Relaxed structures from a DFT study of these cases:
- HfI4 adsorbed on amorphous WO3 with 4.1 OH per nm² (a model of tungsten's native oxide)
- the reaction HfI4 → HfI3* + I* on amorphous WO3 with 4.1 OH per nm² (a model of tungsten's native oxide)
- the reaction O-H* + HfI4 → O-HfI3* + HI on amorphous WO3 with 4.1 OH per nm² (a model of tungsten's native oxide)

They can include metastable forms and reference structures, such as a clean host or a free molecule. Learned potentials proposed many of the starting structures, and made any amorphous part.

A slab (H6HfI4O75W24), relaxed in r2SCAN+rVV10 with the first 41 atoms held:
110
Lattice="13 0 0 -6.5 11.2583 0 0 0 30" pbc="T T F"
O 9.265 6.312 6
O 4.03 7.802 6.834
O 5.082 1.396 6.901
O 6.802 7.093 6.996
W 8.525 6.497 7.505
O 9.619 2.319 7.848
W 5.19 7.299 7.954
O -4.59 11.031 8.09
O 8.461 4.839 8.161
O -3.351 7.589 8.39
W 5.209 1.922 8.495
O -0.436 8.037 8.542
O 4.078 3.421 8.591
O 6.772 2.964 8.651
O 0 2.267 8.779
O 4.562 5.848 8.786
O 1.914 5.646 9.039
W 8.707 3.062 9.056
O 5.324 8.605 9.173
O 6.236 0.538 9.312
O -2.498 9.728 9.434
O 3.776 1.086 9.534
O 7.17 6.813 9.628
W -1.751 8.041 9.59
W 3.144 4.679 9.686
W -3.952 10.958 9.659
O -5.116 9.355 10.006
O -2.032 6.262 10.066
O 8.383 1.628 10.191
O 9.856 3.882 10.182
O 2.038 3.284 10.321
W 0.402 2.379 10.408
O 1.269 0.734 10.642
W 6.707 8.163 10.662
O -0.513 4.042 10.75
W 7.045 0.512 11.014
O 11.819 1.503 11.228
O 2.555 7.682 11.188
O 1.342 10.29 11.179
O 3.686 5.254 11.292
O -0.996 8.367 11.286
O 5.687 9.837 11.313
W -1.928 4.934 11.451
O 5.279 7.296 11.642
O 5.365 0.156 11.733
O -3.512 10.395 11.789
O 9.226 5.739 12.013
O 7.758 7.893 12.192
W 5.124 11.234 12.225
W 3.578 7.039 12.369
O 7.218 1.649 12.51
O -1.015 6.114 12.45
O 3.252 1.698 12.601
O 3.468 10.964 12.704
O 0.627 2.815 12.848
O 10.606 3.746 12.768
W 3.896 0.161 12.926
W -0.717 8.156 13.19
O 1 8.721 13.285
W 8.735 6.787 13.351
O 2.356 6.005 13.461
O -2.731 7.669 13.497
O 3.579 8.445 13.57
O -1.408 9.674 13.685
O 6.114 11.189 13.683
O 7.223 5.908 14.047
O 4.633 5.842 14.099
O 5.292 0.915 14.234
W 6.786 1.908 14.342
O 8.605 2.87 14.332
O 6.064 3.492 14.34
O 7.918 0.003 14.433
W 2.368 9.767 14.42
W 0.699 3.235 14.533
O -3.775 10.917 14.5
O 10.91 1.751 14.645
O 9.622 5.432 14.633
O 2.581 3.489 14.708
W 10.129 3.708 14.705
O -0.934 4.043 14.77
O -0.467 7.214 14.83
O 8.105 8.301 14.803
W 3.063 5.298 15.097
O 3.944 10.446 15.338
H 0.443 5.768 15.398
O 0.404 1.757 15.481
O 1.08 5.025 15.524
W 6.068 5.485 15.474
H -1.15 7.224 15.535
W 11.714 0.499 15.647
W -4.69 9.846 15.603
O 1.763 8.966 15.81
O 6.707 10.473 16.132
O 7.065 1.833 16.218
O 4.426 4.674 16.181
O 2.844 6.731 16.201
H 2.234 7.517 16.209
O 6.068 6.969 16.29
O 10.128 3.495 16.543
O 7.153 4.516 16.611
H 7.228 3.536 16.665
H 7.14 1.042 16.784
O -3.703 9.52 17.03
H 10.506 2.78 17.089
O 11.316 1.052 17.215
I 3.679 1.296 17.639
I -1.72 7.216 17.956
Hf -2.214 9.954 18.42
I 0.464 10.52 18.634
I -3.238 9.844 20.866

A slab (H6HfI4O75W24), relaxed in r2SCAN+rVV10 with the first 41 atoms held:
110
Lattice="13 0 0 -6.5 11.2583 0 0 0 30" pbc="T T F"
O 9.265 6.312 6
O 4.03 7.802 6.834
O 5.082 1.396 6.901
O 6.802 7.093 6.996
W 8.525 6.497 7.505
O 9.619 2.319 7.848
W 5.19 7.299 7.954
O -4.59 11.031 8.09
O 8.461 4.839 8.161
O -3.351 7.589 8.39
W 5.209 1.922 8.495
O -0.436 8.037 8.542
O 4.078 3.421 8.591
O 6.772 2.964 8.651
O 0 2.267 8.779
O 4.562 5.848 8.786
O 1.914 5.646 9.039
W 8.707 3.062 9.056
O 5.324 8.605 9.173
O 6.236 0.538 9.312
O -2.498 9.728 9.434
O 3.776 1.086 9.534
O 7.17 6.813 9.628
W -1.751 8.041 9.59
W 3.144 4.679 9.686
W -3.952 10.958 9.659
O -5.116 9.355 10.006
O -2.032 6.262 10.066
O 8.383 1.628 10.191
O 9.856 3.882 10.182
O 2.038 3.284 10.321
W 0.402 2.379 10.408
O 1.269 0.734 10.642
W 6.707 8.163 10.662
O -0.513 4.042 10.75
W 7.045 0.512 11.014
O 11.819 1.503 11.228
O 2.555 7.682 11.188
O 1.342 10.29 11.179
O 3.686 5.254 11.292
O -0.996 8.367 11.286
O 5.683 9.826 11.312
W -1.925 4.934 11.452
O 5.284 7.289 11.635
O 5.364 0.191 11.742
O -3.497 10.385 11.766
O 9.229 5.735 12.015
O 7.753 7.916 12.222
W 5.122 11.234 12.214
O -1.001 6.106 12.44
W 3.58 7.041 12.368
O 7.258 1.628 12.526
O 3.222 1.663 12.654
O 3.471 10.969 12.728
O 0.624 2.836 12.821
O 10.613 3.74 12.772
W 3.88 0.124 12.945
W -0.694 8.177 13.179
W 8.758 6.807 13.343
O -2.702 7.689 13.414
O 1.013 8.707 13.354
O 2.35 6.025 13.461
O 3.601 8.451 13.565
O 6.13 11.234 13.65
O -1.382 9.703 13.665
O 4.639 5.817 14.049
O 7.248 5.922 14.034
O 5.294 0.931 14.247
W 6.792 1.901 14.343
O 6.098 3.5 14.31
O 8.628 2.877 14.362
O 7.953 0.002 14.477
W 0.715 3.275 14.5
W 2.446 9.795 14.455
O -3.807 10.826 14.474
O 9.673 5.454 14.635
O 10.964 1.776 14.685
O 2.593 3.511 14.656
W 10.153 3.711 14.707
O -0.906 4.1 14.757
O -0.547 7.198 14.826
O -4.679 8.225 14.96
W 3.086 5.306 15.082
H -1.36 6.754 15.115
O 4.033 10.459 15.335
W 6.076 5.475 15.43
O 0.457 1.81 15.469
H 0.495 5.786 15.48
W 11.819 0.512 15.644
O 1.12 5.033 15.558
W -4.512 9.777 15.766
O 1.875 8.978 15.851
O 4.447 4.637 16.139
O 6.877 10.562 16.064
O 7.061 1.848 16.225
O 2.906 6.735 16.193
O 5.979 6.978 16.203
H 2.34 7.559 16.219
O 10.172 3.508 16.551
O 7.172 4.562 16.606
H 7.268 3.587 16.677
H 7.007 1.035 16.762
O -3.067 9.916 16.861
H 10.546 2.788 17.091
O 11.431 1.033 17.225
I -1.592 6.49 18.14
I -0.072 10.395 18.309
I 7.739 8.413 18.389
Hf -2.446 9.008 18.569
I -2.717 9.505 21.207

A slab (H6HfI4O75W24), relaxed in r2SCAN+rVV10 with the first 41 atoms held:
110
Lattice="13 0 0 -6.5 11.2583 0 0 0 30" pbc="T T F"
O 9.265 6.312 6
O 4.03 7.802 6.834
O 5.082 1.396 6.901
O 6.802 7.093 6.996
W 8.525 6.497 7.505
O 9.619 2.319 7.848
W 5.19 7.299 7.954
O -4.59 11.031 8.09
O 8.461 4.839 8.161
O -3.351 7.589 8.39
W 5.209 1.922 8.495
O -0.436 8.037 8.542
O 4.078 3.421 8.591
O 6.772 2.964 8.651
O 0 2.267 8.779
O 4.562 5.848 8.786
O 1.914 5.646 9.039
W 8.707 3.062 9.056
O 5.324 8.605 9.173
O 6.236 0.538 9.312
O -2.498 9.728 9.434
O 3.776 1.086 9.534
O 7.17 6.813 9.628
W -1.751 8.041 9.59
W 3.144 4.679 9.686
W -3.952 10.958 9.659
O -5.116 9.355 10.006
O -2.032 6.262 10.066
O 8.383 1.628 10.191
O 9.856 3.882 10.182
O 2.038 3.284 10.321
W 0.402 2.379 10.408
O 1.269 0.734 10.642
W 6.707 8.163 10.662
O -0.513 4.042 10.75
W 7.045 0.512 11.014
O 11.819 1.503 11.228
O 2.555 7.682 11.188
O 1.342 10.29 11.179
O 3.686 5.254 11.292
O -0.996 8.367 11.286
O 5.694 9.828 11.351
W -1.927 4.94 11.454
O 5.271 7.291 11.637
O 5.356 0.181 11.725
O -3.513 10.39 11.783
O 9.232 5.741 11.974
O 7.751 7.874 12.178
W 5.114 11.241 12.232
O -1.009 6.116 12.448
W 3.579 7.04 12.369
O 7.237 1.624 12.531
O 3.227 1.687 12.626
O 3.458 10.99 12.722
O 10.605 3.771 12.795
W 3.893 0.152 12.923
O 0.611 2.828 12.903
W -0.709 8.167 13.184
W 8.753 6.768 13.338
O 1.002 8.707 13.308
O 2.363 6.001 13.47
O -2.733 7.691 13.467
O 3.582 8.451 13.568
O 12.574 0.014 13.703
O -1.395 9.693 13.666
O 7.222 5.894 14.023
O 4.636 5.836 14.094
O 5.28 0.912 14.238
O 6.078 3.478 14.344
W 6.779 1.885 14.359
O 8.609 2.853 14.39
W 2.403 9.774 14.449
O -3.75 10.877 14.506
O 1.422 11.251 14.472
W 0.693 3.238 14.586
O 9.633 5.453 14.57
W 10.128 3.7 14.733
O 2.574 3.481 14.76
O -0.942 4.045 14.83
O -0.5 7.221 14.837
O 8.092 8.281 14.763
O 10.859 1.803 14.881
W 3.071 5.298 15.105
O 3.966 10.443 15.349
H 0.452 5.799 15.389
H -1.27 7.079 15.418
O 0.387 1.763 15.546
O 1.08 5.05 15.525
W 6.08 5.486 15.457
W -4.654 9.792 15.603
W 11.744 0.487 15.745
O 1.796 8.944 15.821
O 6.754 10.436 16.117
O 7.024 1.818 16.24
O 4.444 4.668 16.174
O 2.87 6.721 16.222
H 2.27 7.519 16.217
O 6.082 6.975 16.266
O 10.02 3.771 16.588
O 7.161 4.527 16.61
H 7.235 3.549 16.671
H 7.149 1.026 16.792
O -3.667 9.357 17.011
H 10.249 4.508 17.174
O 11.416 0.829 17.368
I 3.592 1.149 17.68
I -1.706 7.032 18.029
Hf -2.246 9.809 18.436
I 0.42 10.391 18.607
I -3.269 9.69 20.884

A slab (H6HfI4O75W24), relaxed in r2SCAN+rVV10 with the first 41 atoms held:
110
Lattice="13 0 0 -6.5 11.2583 0 0 0 30" pbc="T T F"
O 9.265 6.312 6
O 4.03 7.802 6.834
O 5.082 1.396 6.901
O 6.802 7.093 6.996
W 8.525 6.497 7.505
O 9.619 2.319 7.848
W 5.19 7.299 7.954
O -4.59 11.031 8.09
O 8.461 4.839 8.161
O -3.351 7.589 8.39
W 5.209 1.922 8.495
O -0.436 8.037 8.542
O 4.078 3.421 8.591
O 6.772 2.964 8.651
O 0 2.267 8.779
O 4.562 5.848 8.786
O 1.914 5.646 9.039
W 8.707 3.062 9.056
O 5.324 8.605 9.173
O 6.236 0.538 9.312
O -2.498 9.728 9.434
O 3.776 1.086 9.534
O 7.17 6.813 9.628
W -1.751 8.041 9.59
W 3.144 4.679 9.686
W -3.952 10.958 9.659
O -5.116 9.355 10.006
O -2.032 6.262 10.066
O 8.383 1.628 10.191
O 9.856 3.882 10.182
O 2.038 3.284 10.321
W 0.402 2.379 10.408
O 1.269 0.734 10.642
W 6.707 8.163 10.662
O -0.513 4.042 10.75
W 7.045 0.512 11.014
O 11.819 1.503 11.228
O 2.555 7.682 11.188
O 1.342 10.29 11.179
O 3.686 5.254 11.292
O -0.996 8.367 11.286
O 5.671 9.824 11.293
W -1.92 4.944 11.459
O 5.264 7.298 11.642
O 5.371 0.215 11.739
O -3.483 10.393 11.74
O 9.243 5.72 12.013
O 7.735 7.873 12.204
W 5.119 11.229 12.204
W 3.572 7.033 12.372
O 7.279 1.644 12.531
O -0.993 6.112 12.476
O 3.207 1.687 12.589
O 3.47 10.97 12.726
O 0.64 2.738 12.765
O 10.635 3.727 12.765
W 3.85 0.155 12.932
W -0.736 8.201 13.166
O -2.705 7.72 13.305
W 8.77 6.803 13.35
O 0.993 8.663 13.413
O 2.361 6.035 13.521
O 3.587 8.452 13.569
O -1.362 9.753 13.601
O 6.134 11.195 13.634
O 4.671 5.852 14.124
O 7.261 5.91 14.065
O 5.284 0.962 14.215
W 6.81 1.881 14.339
O 6.15 3.497 14.348
O 8.684 2.86 14.428
W 0.778 3.188 14.446
O 2.651 3.537 14.433
O -3.807 10.816 14.416
W 2.436 9.785 14.452
O 1.437 11.253 14.45
O 9.694 5.443 14.589
O 11.027 1.785 14.66
W 10.213 3.714 14.693
O -0.789 4.087 14.684
O -4.642 8.222 14.843
W 3.09 5.263 15.112
O 4.03 10.477 15.326
O 0.545 1.717 15.405
W 6.108 5.463 15.461
W 11.84 0.495 15.617
W -4.52 9.762 15.74
I -0.834 7.335 15.772
O 1.288 4.67 15.88
O 1.903 9.033 15.898
O 6.859 10.492 16.041
O 7.037 1.769 16.236
O 4.456 4.629 16.169
H 0.621 5.325 16.155
O 2.817 6.707 16.19
H 2.276 7.539 16.235
O 6.148 6.927 16.337
O 10.331 3.571 16.537
O 7.17 4.476 16.612
H 7.093 0.948 16.743
H 7.231 3.498 16.678
O -3.17 10.204 16.878
H 10.712 2.862 17.086
O 11.498 1.046 17.199
H 7.601 7.827 17.391
O -4.765 8.562 17.423
Hf -3.087 9.104 18.599
I -0.491 10.01 18.867
I -2.751 6.486 19.263
I -4.401 10.391 20.538

A slab (H6HfI4O75W24), relaxed in r2SCAN+rVV10 with the first 41 atoms held:
110
Lattice="13 0 0 -6.5 11.2583 0 0 0 30" pbc="T T F"
O 9.265 6.312 6
O 4.03 7.802 6.834
O 5.083 1.396 6.901
O 6.802 7.093 6.995
W 8.525 6.497 7.505
O 9.619 2.319 7.848
W 5.19 7.299 7.954
O -4.59 11.031 8.09
O 8.461 4.839 8.161
O -3.351 7.589 8.39
W 5.209 1.922 8.495
O -0.436 8.037 8.541
O 4.078 3.421 8.591
O 6.772 2.964 8.651
O 0 2.267 8.779
O 4.562 5.848 8.786
O 1.914 5.646 9.039
W 8.707 3.062 9.056
O 5.324 8.605 9.173
O 6.236 0.538 9.312
O -2.498 9.727 9.434
O 3.776 1.086 9.534
O 7.17 6.813 9.628
W -1.751 8.041 9.59
W 3.143 4.679 9.686
W -3.952 10.958 9.659
O -5.116 9.355 10.006
O -2.032 6.262 10.066
O 8.383 1.628 10.191
O 9.856 3.882 10.182
O 2.038 3.284 10.321
W 0.402 2.379 10.408
O 1.269 0.734 10.642
W 6.707 8.163 10.662
O -0.513 4.042 10.75
W 7.045 0.512 11.014
O 11.819 1.503 11.228
O 2.555 7.682 11.188
O 1.342 10.29 11.179
O 3.686 5.254 11.291
O -0.996 8.367 11.286
O 5.678 9.822 11.306
W -1.932 4.94 11.46
O 5.284 7.288 11.645
O 5.365 0.19 11.733
O -3.498 10.382 11.77
O 9.262 5.754 12.052
O 7.767 7.882 12.184
W 5.108 11.227 12.205
O -0.994 6.113 12.444
W 3.582 7.041 12.366
O 7.243 1.656 12.516
O 3.214 1.654 12.672
O 3.458 10.963 12.708
O 10.641 3.747 12.794
W 3.892 0.119 12.944
O 0.649 2.854 12.863
W -0.702 8.148 13.18
O 1.015 8.661 13.346
W 8.745 6.831 13.384
O 2.395 5.993 13.462
O -2.69 7.676 13.489
O 3.584 8.443 13.577
O -1.357 9.693 13.643
O 6.106 11.223 13.648
O 4.666 5.843 14.12
O 7.259 5.912 14.078
O 5.305 0.92 14.237
W 6.8 1.895 14.335
O 8.627 2.881 14.341
O 6.09 3.483 14.382
O 1.436 11.251 14.441
W 2.401 9.762 14.456
O -3.698 10.804 14.511
W 0.735 3.227 14.552
O 10.921 1.741 14.709
O 2.614 3.486 14.746
W 10.15 3.709 14.72
O 9.67 5.443 14.656
O -4.823 8.352 14.747
O -0.907 4.007 14.826
O -0.523 7.191 14.856
W 3.098 5.299 15.111
H -1.371 6.908 15.234
H 0.471 5.81 15.317
O 3.969 10.435 15.337
O 0.454 1.707 15.451
O 1.1 5.061 15.47
W 6.1 5.488 15.501
W 11.782 0.469 15.633
W -4.578 9.831 15.74
O 1.795 8.989 15.863
O 6.717 10.329 16.011
O 7.103 1.804 16.225
O 4.458 4.681 16.206
O 2.873 6.734 16.214
H 2.271 7.527 16.22
O 6.098 6.973 16.315
O 10.136 3.5 16.571
O 7.194 4.522 16.638
H 7.411 1.008 16.671
H 7.293 3.546 16.674
H 10.581 2.817 17.102
O -3.986 11.053 17.121
O 11.458 0.97 17.236
I -3.257 8.084 17.362
I 1.899 3.204 18.542
Hf 2.825 0.682 18.754
I 5.463 0.635 19.264
I -5.076 10.65 20.629

A slab (H5HfI3O75W24), relaxed in r2SCAN+rVV10 with the first 41 atoms held:
108
Lattice="13 0 0 -6.5 11.2583 0 0 0 30" pbc="T T F"
O 9.265 6.312 6
O 4.03 7.802 6.834
O 5.082 1.396 6.901
O 6.802 7.093 6.996
W 8.525 6.497 7.505
O 9.619 2.319 7.848
W 5.19 7.299 7.954
O -4.59 11.031 8.09
O 8.461 4.839 8.161
O -3.351 7.589 8.39
W 5.209 1.922 8.495
O -0.436 8.037 8.542
O 4.078 3.421 8.591
O 6.772 2.964 8.651
O 0 2.267 8.779
O 4.562 5.848 8.786
O 1.914 5.646 9.039
W 8.707 3.062 9.056
O 5.324 8.605 9.173
O 6.236 0.538 9.312
O -2.498 9.728 9.434
O 3.776 1.086 9.534
O 7.17 6.813 9.628
W -1.751 8.041 9.59
W 3.144 4.679 9.686
W -3.952 10.958 9.659
O -5.116 9.355 10.006
O -2.032 6.262 10.066
O 8.383 1.628 10.191
O 9.856 3.882 10.182
O 2.038 3.284 10.321
W 0.402 2.379 10.408
O 1.269 0.734 10.642
W 6.707 8.163 10.662
O -0.513 4.042 10.75
W 7.045 0.512 11.014
O 11.819 1.503 11.228
O 2.555 7.682 11.188
O 1.342 10.29 11.179
O 3.686 5.254 11.292
O -0.996 8.367 11.286
O 5.701 9.827 11.334
W -1.926 4.96 11.428
O 5.283 7.297 11.644
O 5.359 0.173 11.721
O -3.507 10.394 11.761
O 9.274 5.725 12.03
O 7.791 7.882 12.179
W 5.127 11.235 12.227
O -0.992 6.095 12.44
W 3.578 7.033 12.369
O 7.221 1.635 12.527
O 3.216 1.7 12.593
O 3.477 10.967 12.722
O 10.627 3.704 12.757
W 3.871 0.167 12.922
O 0.603 2.857 12.906
W -0.715 8.163 13.194
O 1.008 8.679 13.342
W 8.742 6.795 13.37
O 2.348 6.001 13.456
O -2.688 7.639 13.475
O 3.586 8.435 13.58
O -1.393 9.691 13.652
O 6.108 11.248 13.684
O 4.627 5.807 14.033
O 7.2 5.899 13.963
O 5.263 0.925 14.211
O 8.62 2.793 14.318
W 6.78 1.87 14.37
O 6.101 3.474 14.419
O 1.423 11.226 14.417
W 2.397 9.751 14.451
O -3.753 10.907 14.477
W 0.703 3.249 14.591
W 10.151 3.636 14.59
O 9.613 5.362 14.61
O 10.921 1.766 14.758
O 2.593 3.484 14.758
O -0.945 4.036 14.868
O -0.506 7.209 14.853
O 8.226 8.17 14.857
W 3.098 5.297 15.076
H -1.312 6.941 15.33
W 6.103 5.492 15.441
H 0.474 5.811 15.385
O 3.964 10.449 15.35
O 0.42 1.763 15.534
O 1.104 5.062 15.513
W -4.653 9.797 15.595
W 11.767 0.462 15.716
O 1.798 8.982 15.865
O 6.709 10.449 16.116
O 7.065 1.67 16.216
O 4.495 4.687 16.163
O 2.909 6.736 16.175
O 5.989 7.023 16.158
H 2.3 7.521 16.219
O 7.4 4.727 16.503
H 7.454 0.895 16.636
O 9.973 3.537 16.592
H 10.405 2.783 17.039
O -3.716 9.64 16.995
O 11.351 0.993 17.281
I -2.212 6.529 17.87
Hf 8.712 4.729 17.975
I 8.884 2.551 19.587
I 7.136 6.26 19.57

A slab (H6HfI4O75W24), relaxed in r2SCAN+rVV10 with the first 41 atoms held:
110
Lattice="13 0 0 -6.5 11.2583 0 0 0 30" pbc="T T F"
O 9.265 6.312 6
O 4.03 7.802 6.834
O 5.083 1.396 6.901
O 6.802 7.093 6.995
W 8.525 6.497 7.505
O 9.619 2.319 7.848
W 5.19 7.299 7.954
O -4.59 11.031 8.09
O 8.461 4.839 8.161
O -3.351 7.589 8.39
W 5.209 1.922 8.495
O -0.436 8.037 8.541
O 4.078 3.421 8.591
O 6.772 2.964 8.651
O 0 2.267 8.779
O 4.562 5.848 8.786
O 1.914 5.646 9.039
W 8.707 3.062 9.056
O 5.324 8.605 9.173
O 6.236 0.538 9.312
O -2.498 9.727 9.434
O 3.776 1.086 9.534
O 7.17 6.813 9.628
W -1.751 8.041 9.59
W 3.143 4.679 9.686
W -3.952 10.958 9.659
O -5.116 9.355 10.006
O -2.032 6.262 10.066
O 8.383 1.628 10.191
O 9.856 3.882 10.182
O 2.038 3.284 10.321
W 0.402 2.379 10.408
O 1.269 0.734 10.642
W 6.707 8.163 10.662
O -0.513 4.042 10.75
W 7.045 0.512 11.014
O 11.819 1.503 11.228
O 2.555 7.682 11.188
O 1.342 10.29 11.179
O 3.686 5.254 11.291
O -0.996 8.367 11.286
O 5.682 9.834 11.316
W -1.933 4.938 11.456
O 5.272 7.298 11.639
O 5.368 0.197 11.736
O -3.501 10.406 11.771
O 9.242 5.727 12.005
O 7.743 7.881 12.194
W 5.108 11.235 12.21
O -0.998 6.108 12.439
W 3.577 7.038 12.369
O 7.262 1.639 12.531
O 3.228 1.697 12.641
O 3.459 10.977 12.693
O 10.651 3.75 12.799
W 3.878 0.156 12.945
O 0.611 2.862 12.907
W -0.732 8.158 13.175
W 8.747 6.789 13.357
O -2.711 7.691 13.38
O 0.998 8.665 13.378
O 2.372 5.996 13.463
O 3.576 8.446 13.579
O -1.378 9.701 13.644
O 6.092 11.219 13.683
O 7.242 5.863 14.015
O 4.649 5.833 14.089
O 5.296 0.913 14.238
W 6.791 1.882 14.348
O 8.626 2.885 14.369
O 6.075 3.469 14.355
W 2.367 9.741 14.461
O -3.712 10.895 14.51
O 1.439 11.247 14.451
W 0.712 3.248 14.593
O 9.686 5.472 14.601
O 10.924 1.749 14.737
W 10.145 3.712 14.72
O 2.589 3.494 14.763
O -0.603 7.17 14.835
O 8.249 8.161 14.85
O -0.929 4.044 14.88
W 3.091 5.309 15.106
H -1.419 6.694 15.056
O 3.979 10.433 15.322
H 0.475 5.822 15.393
O 0.431 1.736 15.497
O 1.103 5.074 15.526
W 6.099 5.476 15.458
W 11.786 0.438 15.608
W -4.623 9.77 15.611
O 1.79 8.992 15.889
O 6.729 10.424 16.067
O 7.094 1.824 16.222
O 4.456 4.678 16.182
O 2.902 6.753 16.2
O 6.102 6.971 16.252
H 2.292 7.535 16.255
H 7.274 3.541 16.64
O 10.065 3.581 16.564
O 7.188 4.522 16.601
H 7.639 1.195 16.732
O -3.717 9.584 17.031
H 10.783 3.68 17.23
O 11.447 0.876 17.276
I 8.763 0.087 18.802
I -0.396 3.452 18.829
Hf 11.299 1.034 19.386
I 6.542 10.302 19.731
I 10.696 1.739 21.925

A slab (H6O75W24), relaxed in r2SCAN+rVV10 with the first 41 atoms held:
105
Lattice="13 0 0 -6.5 11.2583 0 0 0 30" pbc="T T F"
O 9.265 6.312 6
O 4.03 7.802 6.834
O 5.082 1.396 6.901
O 6.802 7.093 6.996
W 8.525 6.497 7.505
O 9.619 2.319 7.848
W 5.19 7.299 7.954
O -4.59 11.031 8.09
O 8.461 4.839 8.161
O -3.351 7.589 8.39
W 5.209 1.922 8.495
O -0.436 8.037 8.542
O 4.078 3.421 8.591
O 6.772 2.964 8.651
O 0 2.267 8.779
O 4.562 5.848 8.786
O 1.914 5.646 9.039
W 8.707 3.062 9.056
O 5.324 8.605 9.173
O 6.236 0.538 9.312
O -2.498 9.728 9.434
O 3.776 1.086 9.534
O 7.17 6.813 9.628
W -1.751 8.041 9.59
W 3.144 4.679 9.686
W -3.952 10.958 9.659
O -5.116 9.355 10.006
O -2.032 6.262 10.066
O 8.383 1.628 10.191
O 9.856 3.882 10.182
O 2.038 3.284 10.321
W 0.402 2.379 10.408
O 1.269 0.734 10.642
W 6.707 8.163 10.662
O -0.513 4.042 10.75
W 7.045 0.512 11.014
O 11.819 1.503 11.228
O 2.555 7.682 11.188
O 1.342 10.29 11.179
O 3.686 5.254 11.292
O -0.996 8.367 11.286
O 5.745 9.839 11.393
W -1.965 4.927 11.465
O 5.387 0.263 11.745
O 5.265 7.328 11.692
O -3.458 10.38 11.706
O 9.387 5.88 12.136
O 7.771 7.862 12.2
W 11.775 0.02 12.3
O -0.971 6.053 12.434
W 3.563 7.029 12.361
O 7.357 1.596 12.568
O 3.194 1.581 12.849
O 10.615 3.731 12.805
O 0.684 2.939 12.852
O 3.657 11.003 12.911
W 3.855 0.017 13.017
W -0.956 8.041 13.147
O 2.443 5.954 13.438
W 8.667 6.848 13.524
O 3.394 8.488 13.595
O -1.233 9.735 13.558
O 12.818 0.076 13.706
O -2.527 7.487 13.86
O 7.21 5.822 13.957
O 4.712 5.875 14.134
O 0.455 7.68 14.081
O 5.366 0.878 14.256
W 6.863 1.803 14.355
O 8.718 2.746 14.439
O 6.166 3.423 14.391
O -3.683 10.571 14.425
W 0.761 3.448 14.503
O 1.601 11.211 14.513
W 10.179 3.697 14.744
O 9.529 5.358 14.71
W 2.824 9.941 14.675
O 11.129 1.816 14.771
O 2.643 3.609 14.787
O -0.879 4.198 14.767
O -4.667 8.162 14.8
W 3.174 5.385 15.134
H 0.621 6.049 15.208
O 1.151 5.263 15.448
W 6.159 5.304 15.481
O 4.337 10.511 15.532
O 0.588 2.01 15.552
W 12.11 0.695 15.792
O 2.116 9.052 15.981
W -4.406 9.724 16.011
O 4.519 4.643 16.217
O -5.902 10.793 16.222
O 7.118 1.729 16.271
O 3.014 6.792 16.26
O 6.25 6.8 16.302
H 2.518 7.684 16.284
O 10.25 3.552 16.6
O 7.274 4.371 16.607
H 7.388 0.936 16.743
H 7.373 3.387 16.657
H 7.379 7.799 17.041
O -3.097 10.233 16.954
H 10.68 2.856 17.129
O 11.621 1.211 17.343
O 8.061 8.461 17.283

A slab (H6HfI4O75W24), relaxed in r2SCAN+rVV10 with the first 41 atoms held:
110
Lattice="13 0 0 -6.5 11.2583 0 0 0 30" pbc="T T F"
O 9.265 6.312 6
O 4.03 7.802 6.834
O 5.082 1.396 6.901
O 6.802 7.093 6.996
W 8.525 6.497 7.505
O 9.619 2.319 7.848
W 5.19 7.299 7.954
O -4.59 11.031 8.09
O 8.461 4.839 8.161
O -3.351 7.589 8.39
W 5.209 1.922 8.495
O -0.436 8.037 8.542
O 4.078 3.421 8.591
O 6.772 2.964 8.651
O 0 2.267 8.779
O 4.562 5.848 8.786
O 1.914 5.646 9.039
W 8.707 3.062 9.056
O 5.324 8.605 9.173
O 6.236 0.538 9.312
O -2.498 9.728 9.434
O 3.776 1.086 9.534
O 7.17 6.813 9.628
W -1.751 8.041 9.59
W 3.144 4.679 9.686
W -3.952 10.958 9.659
O -5.116 9.355 10.006
O -2.032 6.262 10.066
O 8.383 1.628 10.191
O 9.856 3.882 10.182
O 2.038 3.284 10.321
W 0.402 2.379 10.408
O 1.269 0.734 10.642
W 6.707 8.163 10.662
O -0.513 4.042 10.75
W 7.045 0.512 11.014
O 11.819 1.503 11.228
O 2.555 7.682 11.188
O 1.342 10.29 11.179
O 3.686 5.254 11.292
O -0.996 8.367 11.286
O 5.671 9.824 11.292
W -1.918 4.945 11.458
O 5.264 7.298 11.641
O 5.372 0.218 11.741
O -3.484 10.394 11.748
O 9.243 5.719 12.012
O 7.736 7.872 12.202
W 5.119 11.229 12.203
W 3.573 7.033 12.372
O 7.284 1.646 12.53
O -0.991 6.111 12.475
O 3.205 1.683 12.601
O 3.47 10.97 12.726
O 0.638 2.739 12.762
O 10.639 3.727 12.764
W 3.851 0.152 12.941
W -0.732 8.201 13.167
W 8.772 6.803 13.35
O -2.704 7.72 13.305
O 0.996 8.667 13.413
O 2.359 6.037 13.521
O 3.589 8.452 13.57
O -1.358 9.752 13.6
O 6.137 11.197 13.631
O 4.671 5.847 14.118
O 7.26 5.911 14.065
O 5.29 0.961 14.216
W 6.814 1.882 14.336
O 8.687 2.865 14.418
W 0.777 3.192 14.443
O 2.65 3.54 14.428
O 6.15 3.495 14.354
O -3.784 10.815 14.443
O 7.943 0 14.455
W 2.44 9.787 14.452
O 9.695 5.445 14.589
O 11.03 1.787 14.653
W 10.215 3.716 14.69
O -0.787 4.093 14.682
O -4.643 8.223 14.838
W 3.09 5.263 15.111
O 4.034 10.48 15.325
O 0.546 1.723 15.403
W 6.107 5.461 15.457
W 11.843 0.499 15.616
I -0.826 7.337 15.77
W -4.523 9.753 15.75
O 1.291 4.67 15.881
O 1.907 9.038 15.9
O 6.861 10.506 16.037
O 7.053 1.778 16.235
O 4.456 4.626 16.165
H 0.625 5.326 16.159
O 2.821 6.709 16.187
H 2.278 7.538 16.238
O 6.131 6.927 16.334
O 10.329 3.566 16.534
O 7.173 4.482 16.609
H 7.234 0.963 16.718
H 7.248 3.504 16.673
O -3.186 10.123 16.921
H 10.719 2.861 17.083
O 11.496 1.053 17.196
H 7.465 7.84 17.342
O -4.87 8.547 17.412
Hf -3.204 8.982 18.631
I -0.594 9.772 19.025
I -2.971 6.326 19.168
I -4.526 10.239 20.586
